Relaxed structures from a DFT study of As on Si's site at the 30° Shockley partial in Si (Fd-3m)

They can include metastable forms and reference structures, such as a clean host or a free molecule. Learned potentials proposed many of the starting structures, and made any amorphous part.

The defect in the dipole's cell (AsSi575, charge -1), relaxed in r2SCAN:
576
Lattice="20.5541 -18.8822 0.9265 19.5229 18.8822 -0.7957 0 0 15.3992" pbc="T T T"
Si 11.991 9.026 -0.314
Si 27.565 9.827 -0.271
Si 16.496 5.889 -0.155
Si 25.375 6.679 -0.192
Si 25.359 9.026 -0.194
Si 14.231 9.808 -0.204
Si 14.257 12.175 -0.181
Si 21.014 2.744 -0.056
Si 16.549 3.533 -0.088
Si 23.22 3.538 -0.087
Si 23.166 5.889 -0.139
Si 18.722 6.669 -0.131
Si 18.704 9.025 -0.144
Si 20.927 9.808 -0.142
Si 20.937 12.165 -0.109
Si 16.498 12.951 -0.118
Si 23.156 12.951 -0.135
Si 23.191 15.307 -0.067
Si 16.556 15.311 -0.043
Si 18.798 16.107 -0.018
Si 12.381 -0.41 0.145
Si 18.917 -0.396 0.081
Si 14.554 0.389 0.072
Si 21.121 0.391 0.058
Si 12.425 -2.777 0.27
Si 25.766 -2.744 0.26
Si 28.087 -6.663 0.409
Si 10.288 -6.032 0.435
Si 10.286 -3.723 0.438
Si 30.331 -3.447 0.448
Si 30.32 -5.84 0.521
Si 8.048 -6.724 0.553
Si 5.876 -2.773 0.671
Si 32.6 -2.727 0.829
Si 5.95 -0.392 0.85
Si 3.785 0.41 0.942
Si 39.544 -0.407 1.067
Si 37.353 0.399 1.118
Si 4.063 2.765 1.165
Si 6.332 3.53 1.247
Si 32.814 -0.387 1.272
Si 6.377 5.894 1.324
Si 33.107 3.6 1.426
Si 33.127 5.944 1.474
Si 8.627 6.646 1.522
Si 30.887 2.875 1.636
Si 28.697 6.721 1.598
Si 28.688 9.059 1.625
Si 10.876 9.835 1.586
Si 9.186 -0.622 1.719
Si 10.95 2.694 1.681
Si 13.134 5.877 1.682
Si 26.497 5.91 1.722
Si 15.355 9.029 1.734
Si 24.25 9.802 1.742
Si 24.339 2.753 1.837
Si 13.174 3.516 1.763
Si 26.532 3.559 1.771
Si 19.838 5.883 1.802
Si 15.365 6.668 1.755
Si 22.055 6.668 1.789
Si 22.034 9.02 1.779
Si 17.587 9.809 1.779
Si 17.605 12.168 1.81
Si 24.252 12.15 1.771
Si 19.834 12.954 1.826
As 28.808 -0.392 1.916
Si 24.473 0.402 1.932
Si 17.678 2.745 1.858
Si 19.894 3.529 1.86
Si 19.884 15.311 1.899
Si 22.11 16.108 1.883
Si 15.601 -0.399 2.045
Si 22.27 -0.4 1.974
Si 11.247 0.368 2.042
Si 17.806 0.393 2.004
Si 17.962 -16.114 2.094
Si 20.188 -15.317 2.079
Si 20.183 -3.534 2.118
Si 15.73 -2.752 2.134
Si 22.401 -2.751 2.126
Si 20.24 -12.96 2.153
Si 15.818 -12.16 2.203
Si 22.47 -12.176 2.171
Si 15.821 -9.809 2.23
Si 22.489 -9.816 2.202
Si 18.038 -9.025 2.195
Si 18.018 -6.672 2.184
Si 24.713 -6.677 2.232
Si 13.573 -5.903 2.245
Si 20.236 -5.889 2.176
Si 13.531 -3.55 2.196
Si 26.893 -3.534 2.23
Si 11.387 -9.061 2.345
Si 24.724 -9.04 2.253
Si 26.949 -5.895 2.311
Si 9.17 -2.882 2.329
Si 29.141 -2.787 2.341
Si 30.911 0.621 2.281
Si 29.201 -9.855 2.408
Si 11.376 -6.723 2.371
Si 31.449 -6.667 2.474
Si 6.941 -5.955 2.498
Si 6.961 -3.616 2.546
Si 33.698 -5.912 2.663
Si 33.744 -3.548 2.739
Si 7.254 0.365 2.699
Si 36.009 -2.775 2.816
Si 2.713 -0.405 2.86
Si 0.522 0.4 2.911
Si 36.277 -0.418 3.033
Si 34.11 0.388 3.129
Si 7.478 2.706 3.155
Si 34.197 2.769 3.304
Si 32.027 6.719 3.418
Si 9.749 3.432 3.539
Si 29.791 3.721 3.535
Si 9.752 5.823 3.48
Si 29.786 6.03 3.534
Si 11.991 9.026 3.538
Si 11.988 6.647 3.581
Si 14.228 9.812 3.649
Si 27.58 9.811 3.579
Si 14.317 2.735 3.728
Si 27.651 2.782 3.686
Si 16.491 5.884 3.696
Si 23.176 5.887 3.71
Si 18.717 6.667 3.72
Si 25.386 6.679 3.659
Si 18.703 9.023 3.705
Si 25.365 9.028 3.656
Si 20.927 9.809 3.708
Si 14.251 12.181 3.676
Si 20.943 12.166 3.738
Si 16.492 12.954 3.738
Si 23.165 12.952 3.712
Si 21.022 2.745 3.792
Si 16.542 3.526 3.764
Si 23.228 3.534 3.764
Si 16.544 15.313 3.817
Si 23.213 15.309 3.778
Si 18.784 16.107 3.838
Si 18.958 -0.394 3.92
Si 25.515 -0.41 3.894
Si 21.163 0.393 3.898
Si 27.677 0.422 3.876
Si 21.273 -16.114 3.997
Si 16.882 -15.311 4.042
Si 23.516 -15.321 4.024
Si 19.062 -2.748 4.033
Si 14.443 0.386 3.953
Si 16.917 -12.955 4.111
Si 23.575 -12.962 4.099
Si 19.137 -12.169 4.087
Si 19.147 -9.812 4.117
Si 21.372 -9.031 4.123
Si 21.354 -6.675 4.11
Si 16.906 -5.889 4.11
Si 23.581 -5.899 4.141
Si 16.853 -3.537 4.058
Si 23.527 -3.543 4.072
Si 12.418 -2.773 4.127
Si 25.75 -2.75 4.121
Si 12.23 -0.427 4.051
Si 25.819 -12.19 4.167
Si 12.509 -9.831 4.241
Si 25.845 -9.823 4.191
Si 14.714 -9.026 4.164
Si 14.695 -6.677 4.158
Si 28.086 -9.046 4.307
Si 28.092 -6.669 4.262
Si 10.245 -5.912 4.293
Si 10.226 -3.551 4.302
Si 30.358 -3.481 4.324
Si 8.046 -6.724 4.405
Si 30.333 -5.865 4.369
Si 5.916 -2.792 4.513
Si 6.13 -0.429 4.638
Si 32.635 -2.741 4.663
Si 3.921 0.392 4.745
Si 30.925 0.603 4.727
Si 32.979 -0.408 5.026
Si 39.485 -0.406 4.954
Si 37.29 0.397 5.018
Si 4.082 2.756 5.004
Si 6.346 3.518 5.081
Si 33.131 3.614 5.249
Si 6.386 5.886 5.165
Si 33.138 5.952 5.32
Si 30.93 2.862 5.365
Si 8.632 6.644 5.368
Si 10.877 9.831 5.442
Si 10.923 2.68 5.547
Si 13.125 5.867 5.535
Si 28.693 6.721 5.497
Si 28.686 9.058 5.499
Si 13.159 3.501 5.617
Si 26.534 3.542 5.623
Si 19.84 5.883 5.65
Si 26.496 5.898 5.577
Si 15.358 6.66 5.605
Si 22.057 6.666 5.636
Si 15.353 9.023 5.583
Si 22.034 9.018 5.628
Si 17.586 9.805 5.628
Si 24.249 9.799 5.592
Si 24.248 12.147 5.625
Si 28.983 -0.377 5.69
Si 17.682 2.746 5.704
Si 24.336 2.747 5.695
Si 19.897 3.53 5.708
Si 17.609 12.164 5.657
Si 19.838 12.953 5.672
Si 19.892 15.31 5.742
Si 22.12 16.109 5.722
Si 22.254 -0.402 5.849
Si 17.83 0.394 5.825
Si 24.451 0.396 5.825
Si 20.18 -15.317 5.936
Si 15.634 -0.4 5.85
Si 17.951 -16.115 5.954
Si 20.235 -12.959 6.006
Si 15.825 -12.153 6.05
Si 22.465 -12.173 6.024
Si 18.04 -9.022 6.047
Si 18.017 -6.67 6.038
Si 20.235 -5.889 6.029
Si 13.537 -3.554 6.045
Si 20.181 -3.535 5.971
Si 15.735 -2.753 5.975
Si 22.398 -2.753 5.979
Si 11.093 0.349 5.992
Si 15.824 -9.804 6.08
Si 22.488 -9.813 6.053
Si 24.723 -9.035 6.103
Si 24.718 -6.673 6.081
Si 13.577 -5.907 6.088
Si 26.92 -3.52 6.074
Si 11.387 -9.067 6.171
Si 11.38 -6.729 6.172
Si 26.954 -5.886 6.159
Si 29.156 -2.703 6.154
Si 29.202 -9.858 6.258
Si 31.447 -6.673 6.334
Si 9.144 -2.871 6.308
Si 6.935 -5.959 6.352
Si 6.943 -3.621 6.425
Si 33.69 -5.904 6.523
Si 33.732 -3.535 6.609
Si 35.993 -2.767 6.678
Si 2.773 -0.404 6.656
Si 0.579 0.4 6.72
Si 7.09 0.394 6.653
Si 36.148 -0.401 6.932
Si 9.143 -0.618 6.963
Si 33.941 0.422 7.04
Si 7.449 2.724 7.025
Si 34.156 2.784 7.162
Si 9.746 5.828 7.334
Si 32.028 6.717 7.267
Si 9.734 3.441 7.395
Si 29.844 3.543 7.369
Si 29.828 5.905 7.377
Si 11.985 6.644 7.434
Si 11.992 9.021 7.389
Si 27.565 9.824 7.429
Si 27.653 2.764 7.54
Si 16.496 5.889 7.544
Si 25.379 6.67 7.508
Si 25.36 9.019 7.505
Si 14.23 9.807 7.497
Si 14.257 12.175 7.52
Si 27.836 0.419 7.626
Si 14.33 2.736 7.574
Si 21.015 2.742 7.644
Si 16.549 3.532 7.611
Si 23.222 3.533 7.615
Si 23.168 5.885 7.561
Si 18.721 6.669 7.569
Si 18.703 9.025 7.556
Si 20.927 9.808 7.558
Si 20.937 12.165 7.59
Si 16.499 12.951 7.583
Si 23.156 12.952 7.563
Si 23.191 15.307 7.633
Si 25.629 -0.401 7.724
Si 16.558 15.311 7.659
Si 18.799 16.107 7.682
Si 21.287 -16.114 7.84
Si 12.382 -0.411 7.844
Si 18.92 -0.397 7.78
Si 14.554 0.39 7.772
Si 21.126 0.389 7.756
Si 16.86 -15.316 7.898
Si 23.528 -15.323 7.864
Si 23.581 -12.963 7.943
Si 19.131 -12.172 7.939
Si 16.845 -3.535 7.91
Si 23.536 -3.536 7.921
Si 19.054 -2.749 7.884
Si 16.908 -12.958 7.963
Si 25.825 -12.195 8.011
Si 19.147 -9.814 7.967
Si 25.847 -9.826 8.037
Si 14.708 -9.031 8.015
Si 21.371 -9.03 7.974
Si 14.685 -6.681 8.011
Si 21.358 -6.673 7.959
Si 16.896 -5.889 7.962
Si 23.586 -5.894 7.989
Si 12.425 -2.778 7.97
Si 25.763 -2.748 7.96
Si 12.494 -9.817 8.092
Si 28.089 -6.666 8.111
Si 10.288 -6.033 8.134
Si 10.286 -3.724 8.137
Si 28.086 -9.044 8.155
Si 30.324 -5.844 8.217
Si 30.329 -3.454 8.158
Si 8.048 -6.726 8.252
Si 5.876 -2.773 8.371
Si 32.598 -2.719 8.53
Si 5.95 -0.392 8.549
Si 3.785 0.41 8.641
Si 39.547 -0.407 8.766
Si 37.356 0.399 8.818
Si 4.063 2.765 8.865
Si 6.333 3.53 8.947
Si 32.818 -0.377 8.977
Si 6.378 5.894 9.024
Si 33.111 3.61 9.127
Si 33.132 5.949 9.175
Si 8.627 6.647 9.222
Si 30.902 2.874 9.341
Si 28.697 6.718 9.298
Si 28.687 9.057 9.325
Si 10.876 9.837 9.287
Si 9.186 -0.622 9.419
Si 10.95 2.694 9.381
Si 13.135 5.876 9.383
Si 26.5 5.901 9.423
Si 15.355 9.029 9.434
Si 24.25 9.803 9.438
Si 24.344 2.748 9.538
Si 13.174 3.515 9.464
Si 26.541 3.548 9.47
Si 19.839 5.883 9.501
Si 15.365 6.667 9.455
Si 22.055 6.668 9.487
Si 22.034 9.02 9.478
Si 17.587 9.809 9.478
Si 17.605 12.168 9.51
Si 24.252 12.151 9.469
Si 19.834 12.954 9.525
Si 28.827 -0.383 9.635
Si 24.476 0.395 9.631
Si 17.678 2.744 9.558
Si 19.894 3.529 9.559
Si 19.885 15.311 9.6
Si 22.11 16.109 9.582
Si 15.602 -0.399 9.744
Si 22.272 -0.399 9.675
Si 11.247 0.368 9.741
Si 17.808 0.392 9.703
Si 17.962 -16.115 9.794
Si 20.188 -15.318 9.779
Si 20.183 -3.534 9.818
Si 15.731 -2.752 9.833
Si 22.401 -2.751 9.824
Si 20.239 -12.961 9.852
Si 15.821 -12.155 9.903
Si 22.469 -12.177 9.871
Si 15.823 -9.806 9.93
Si 22.488 -9.817 9.901
Si 18.039 -9.023 9.895
Si 18.019 -6.67 9.884
Si 24.712 -6.679 9.93
Si 13.573 -5.904 9.945
Si 20.237 -5.888 9.876
Si 13.531 -3.551 9.896
Si 26.904 -3.531 9.925
Si 30.885 0.614 9.95
Si 11.387 -9.063 10.045
Si 24.721 -9.04 9.951
Si 26.944 -5.892 10.009
Si 9.17 -2.883 10.028
Si 29.126 -2.707 10.012
Si 29.201 -9.854 10.107
Si 11.376 -6.724 10.071
Si 31.449 -6.664 10.173
Si 6.941 -5.955 10.197
Si 6.961 -3.616 10.246
Si 33.697 -5.908 10.362
Si 33.743 -3.543 10.437
Si 7.254 0.366 10.399
Si 36.01 -2.774 10.516
Si 2.713 -0.405 10.559
Si 0.521 0.4 10.612
Si 36.285 -0.419 10.736
Si 34.121 0.385 10.826
Si 7.478 2.706 10.854
Si 34.197 2.766 11.003
Si 32.026 6.72 11.118
Si 9.749 3.433 11.238
Si 29.786 3.72 11.23
Si 9.753 5.824 11.179
Si 29.786 6.028 11.234
Si 11.99 9.028 11.238
Si 11.988 6.648 11.281
Si 14.228 9.813 11.348
Si 27.58 9.813 11.278
Si 14.317 2.734 11.428
Si 27.645 2.777 11.397
Si 16.491 5.884 11.395
Si 23.176 5.888 11.408
Si 18.717 6.667 11.419
Si 25.384 6.686 11.352
Si 18.703 9.024 11.404
Si 25.364 9.033 11.352
Si 20.927 9.81 11.407
Si 14.25 12.182 11.374
Si 20.943 12.166 11.438
Si 16.492 12.954 11.438
Si 23.165 12.953 11.411
Si 27.689 0.411 11.53
Si 21.023 2.746 11.492
Si 16.542 3.526 11.463
Si 23.229 3.535 11.46
Si 16.545 15.313 11.516
Si 23.213 15.31 11.478
Si 18.784 16.107 11.538
Si 18.959 -0.394 11.62
Si 25.522 -0.399 11.602
Si 21.162 0.394 11.597
Si 21.273 -16.114 11.697
Si 16.881 -15.312 11.742
Si 23.516 -15.32 11.723
Si 19.062 -2.747 11.733
Si 12.23 -0.428 11.75
Si 14.444 0.386 11.652
Si 16.917 -12.955 11.81
Si 23.575 -12.961 11.799
Si 19.137 -12.17 11.786
Si 19.147 -9.813 11.816
Si 21.371 -9.031 11.823
Si 21.354 -6.674 11.809
Si 16.906 -5.889 11.81
Si 23.58 -5.896 11.839
Si 16.854 -3.537 11.757
Si 23.529 -3.54 11.771
Si 12.418 -2.773 11.826
Si 25.748 -2.744 11.811
Si 25.818 -12.188 11.866
Si 12.509 -9.831 11.941
Si 25.845 -9.82 11.889
Si 14.715 -9.026 11.864
Si 14.696 -6.677 11.858
Si 28.086 -9.041 12.005
Si 28.092 -6.662 11.958
Si 10.245 -5.912 11.992
Si 10.227 -3.551 12.001
Si 30.342 -3.454 11.998
Si 8.046 -6.723 12.104
Si 30.33 -5.843 12.061
Si 5.916 -2.791 12.213
Si 6.129 -0.429 12.338
Si 32.626 -2.737 12.357
Si 3.921 0.393 12.446
Si 30.934 0.614 12.403
Si 32.979 -0.406 12.72
Si 39.487 -0.406 12.657
Si 37.293 0.397 12.721
Si 4.082 2.757 12.704
Si 6.346 3.52 12.78
Si 33.131 3.617 12.947
Si 6.386 5.888 12.864
Si 33.139 5.954 13.019
Si 30.931 2.866 13.058
Si 8.632 6.646 13.067
Si 10.874 9.84 13.138
Si 10.922 2.68 13.246
Si 13.125 5.867 13.234
Si 28.692 6.727 13.194
Si 28.687 9.063 13.199
Si 13.159 3.5 13.317
Si 26.526 3.569 13.31
Si 19.841 5.884 13.348
Si 26.49 5.917 13.274
Si 15.359 6.66 13.305
Si 22.056 6.668 13.333
Si 15.353 9.023 13.281
Si 22.034 9.02 13.327
Si 17.587 9.805 13.327
Si 24.249 9.802 13.29
Si 24.247 12.149 13.324
Si 28.989 -0.362 13.375
Si 17.682 2.746 13.404
Si 24.336 2.753 13.394
Si 19.897 3.531 13.406
Si 17.609 12.164 13.356
Si 19.838 12.953 13.371
Si 19.892 15.31 13.442
Si 22.12 16.109 13.422
Si 15.633 -0.401 13.55
Si 17.829 0.394 13.525
Si 24.446 0.401 13.52
Si 20.18 -15.317 13.636
Si 22.251 -0.398 13.553
Si 17.951 -16.115 13.654
Si 20.235 -12.959 13.705
Si 15.826 -12.151 13.749
Si 22.465 -12.172 13.724
Si 18.041 -9.022 13.746
Si 18.018 -6.669 13.738
Si 20.236 -5.888 13.728
Si 13.537 -3.554 13.744
Si 20.182 -3.533 13.671
Si 15.736 -2.753 13.675
Si 22.399 -2.75 13.678
Si 11.093 0.349 13.691
Si 15.825 -9.803 13.78
Si 22.488 -9.812 13.752
Si 24.723 -9.033 13.802
Si 24.718 -6.67 13.779
Si 13.578 -5.906 13.787
Si 26.917 -3.513 13.768
Si 29.151 -2.688 13.846
Si 11.388 -9.064 13.87
Si 11.38 -6.727 13.871
Si 26.953 -5.881 13.855
Si 29.202 -9.854 13.955
Si 31.443 -6.658 14.027
Si 9.143 -2.871 14.007
Si 6.935 -5.958 14.052
Si 6.943 -3.62 14.124
Si 33.69 -5.902 14.22
Si 33.729 -3.533 14.3
Si 35.991 -2.766 14.376
Si 2.773 -0.404 14.357
Si 0.58 0.4 14.422
Si 7.09 0.395 14.353
Si 36.145 -0.402 14.633
Si 9.142 -0.618 14.662
Si 33.935 0.422 14.733
Si 7.448 2.724 14.724
Si 34.155 2.783 14.859
Si 9.745 5.829 15.033
Si 32.03 6.722 14.966
Si 9.733 3.442 15.094
Si 29.848 3.556 15.059
Si 29.83 5.917 15.075
Si 11.984 6.647 15.131
Si 27.798 0.482 15.25
Si 27.646 2.815 15.232
Si 14.33 2.735 15.274
Si 25.618 -0.397 15.425
Si 21.287 -16.114 15.54
Si 16.859 -15.315 15.597
Si 23.528 -15.323 15.563
Si 23.581 -12.963 15.642
Si 19.131 -12.171 15.638
Si 16.845 -3.535 15.609
Si 23.537 -3.532 15.621
Si 19.054 -2.748 15.584
Si 16.908 -12.958 15.662
Si 25.824 -12.194 15.71
Si 19.148 -9.813 15.667
Si 25.847 -9.824 15.736
Si 14.709 -9.029 15.715
Si 21.373 -9.029 15.674
Si 14.685 -6.68 15.711
Si 21.36 -6.671 15.658
Si 16.897 -5.889 15.661
Si 23.588 -5.89 15.689
Si 12.495 -9.814 15.791
Si 28.086 -9.043 15.854
